Relaxed crystal structures

CePt2Au3 (Imm2), relaxed in r2SCAN:
{"group": "Imm2", "cell": {"a": 5.444, "b": 5.511, "c": 7.662}, "sites": [["Ce", "2a", 0, 0, 0], ["Pt", "4d", 0, 0.2494, 0.3676], ["Au", "2b", 0, 0.5, 0.7432], ["Au", "4c", 0.2488, 0, 0.6162]]}

CePt2Au3 (P6/mmm), relaxed in r2SCAN:
{"group": "P6/mmm", "cell": {"a": 5.475, "c": 4.582}, "sites": [["Ce", "1a", 0, 0, 0], ["Pt", "2c", "1/3", "2/3", 0], ["Au", "3g", 0.5, 0, 0.5]]}

MoPt2Si3 (Pmc21), relaxed in r2SCAN:
{"group": "Pmc2_1", "cell": {"a": 3.486, "b": 9.205, "c": 5.501}, "sites": [["Mo", "2a", 0, 0.1051, 0], ["Pt", "2a", 0, 0.2148, 0.4988], ["Pt", "2b", 0.5, 0.4705, 0.5], ["Si", "2a", 0, 0.3729, 0.1553], ["Si", "2b", 0.5, 0.0649, 0.3277], ["Si", "2b", 0.5, 0.2783, 0.816]]}

SmPt2Cu3 (P6/mmm), relaxed in r2SCAN:
{"group": "P6/mmm", "cell": {"a": 5.15, "c": 4.238}, "sites": [["Sm", "1a", 0, 0, 0], ["Pt", "2c", "1/3", "2/3", 0], ["Cu", "3g", 0.5, 0, 0.5]]}

Li3LaPt2 (C2/m), relaxed in r2SCAN:
{"group": "C2/m", "cell": {"a": 15.016, "b": 4.097, "c": 7.985, "beta": 116.14}, "sites": [["Li", "4i", 0.0575, 0, 0.3944], ["Li", "4i", 0.3066, 0, 0.52], ["Li", "4i", 0.4081, 0, 0.3305], ["La", "4i", 0.1417, 0, 0.0451], ["Pt", "4i", 0.2094, 0, 0.7282], ["Pt", "4i", 0.4728, 0, 0.8171]]}

Li3LaPt2 (P6/mmm), relaxed in r2SCAN:
{"group": "P6/mmm", "cell": {"a": 5.353, "c": 4.375}, "sites": [["La", "1a", 0, 0, 0], ["Pt", "2c", "1/3", "2/3", 0], ["Li", "3g", 0.5, 0, 0.5]]}

Pd3Pt2Sb (Cmmm), relaxed in r2SCAN:
{"group": "Cmmm", "cell": {"a": 4.101, "b": 11.552, "c": 4.007}, "sites": [["Pd", "2a", 0, 0, 0], ["Pd", "4j", 0, 0.1659, 0.5], ["Pt", "4i", 0, 0.3335, 0], ["Sb", "2c", 0.5, 0, 0.5]]}
